Relaxed surfaces of InAlN2 (Pna21)

Miller indices refer to the conventional cell with roughly a = 5.7 Å, b = 6.7 Å, c = 5.3 Å. A slab's termination, or an adsorbate's site, needn't be the most stable one. Unless it was free, the lattice is the bulk crystal's, which may come from another functional.

A (320) slab (28 Al, 28 In and 56 N atoms), relaxed in r2SCAN+rVV10 with the first 60 atoms held:
112
Lattice="5.3494 0 0 0 22.9344 0 0 0 25.8981" pbc="T T F"
N 4.828 3.112 10.484
In 2.656 3.285 10.473
N 2.153 5.394 10.544
In 2.656 9.002 10.483
Al 5.345 10.919 10.48
N 1.877 16.483 10.468
Al 5.345 16.659 10.477
Al 2.671 20.522 10.548
In 5.331 22.439 10.546
In 5.331 5.221 10.555
Al 2.671 14.782 10.552
N 4.552 14.957 10.56
N 4.552 20.441 10.704
N 2.153 22.342 10.69
N 4.828 17.689 11.988
N 1.877 19.59 11.974
N 1.877 2.139 12.117
Al 5.345 2.315 12.126
N 4.828 11.702 12.133
In 2.656 11.875 12.122
In 2.656 17.592 12.132
Al 5.345 19.509 12.13
Al 2.671 0.438 12.201
N 4.552 0.613 12.209
Al 2.671 6.178 12.197
In 5.331 8.095 12.195
In 5.331 13.811 12.204
N 2.153 13.984 12.193
N 2.153 7.998 12.339
N 4.552 6.096 12.353
N 4.828 3.345 13.637
N 1.877 5.246 13.623
In 2.656 3.247 13.781
Al 5.345 5.164 13.779
Al 2.671 9.028 13.85
N 1.877 10.729 13.766
Al 5.345 10.904 13.775
Al 2.671 14.768 13.846
In 5.331 16.685 13.844
N 4.828 20.292 13.782
In 2.656 20.465 13.771
N 2.153 22.574 13.843
N 4.552 9.203 13.858
In 5.331 22.401 13.854
N 4.552 14.686 14.002
N 2.153 16.587 13.988
N 4.828 11.934 15.286
N 1.877 13.836 15.272
N 4.828 5.948 15.431
In 2.656 6.121 15.42
In 2.656 11.837 15.43
Al 5.345 13.754 15.428
N 1.877 19.319 15.415
Al 5.345 19.494 15.424
Al 2.671 0.423 15.495
In 5.331 2.34 15.493
In 5.331 8.057 15.503
N 2.153 8.23 15.492
Al 2.671 17.617 15.499
N 4.552 17.793 15.507
N 4.809 8.87 7.187
N 2.154 11.124 7.24
N 1.829 22.232 7.203
In 2.758 9.118 7.295
N 4.512 20.701 7.273
N 4.514 3.282 7.386
In 0.052 5.152 7.354
N 2.114 5.222 7.376
In 0.11 10.838 7.361
Al 2.761 3.553 7.509
Al 2.757 20.748 7.512
Al 0.07 22.228 7.451
N 1.854 2.435 8.649
N 4.808 0.533 8.69
In 2.644 0.461 8.763
Al 5.321 2.348 8.766
N 1.862 7.901 8.808
Al 5.335 8.066 8.796
Al 2.656 11.985 8.844
In 5.31 19.492 8.821
Al 2.653 6.211 8.863
N 4.539 6.369 8.891
N 4.837 17.443 8.87
In 2.782 17.607 8.941
N 2.133 19.658 8.88
N 4.55 11.877 9.011
In 0.102 13.807 9.038
N 2.157 13.758 9.083
N 4.829 9.098 10.338
N 1.884 11.003 10.318
N 4.544 0.349 15.646
N 2.13 2.229 15.601
Al 0.102 22.168 16.788
Al 2.783 3.383 16.868
N 4.807 20.493 16.912
In 2.744 20.562 16.943
N 1.859 22.434 16.896
In 2.776 14.816 16.953
In 0.091 16.562 17.021
N 4.53 3.424 17.096
N 1.852 4.94 17.127
Al 5.303 5.074 17.137
In 0.084 10.905 17.07
N 4.834 14.536 17.065
N 2.147 16.798 17.112
Al 2.633 9.088 17.221
N 2.14 10.874 17.225
N 4.527 9.001 17.346
Al 0.083 7.835 18.449
N 4.78 6.17 18.557
In 2.73 6.252 18.592
N 1.833 8.102 18.577
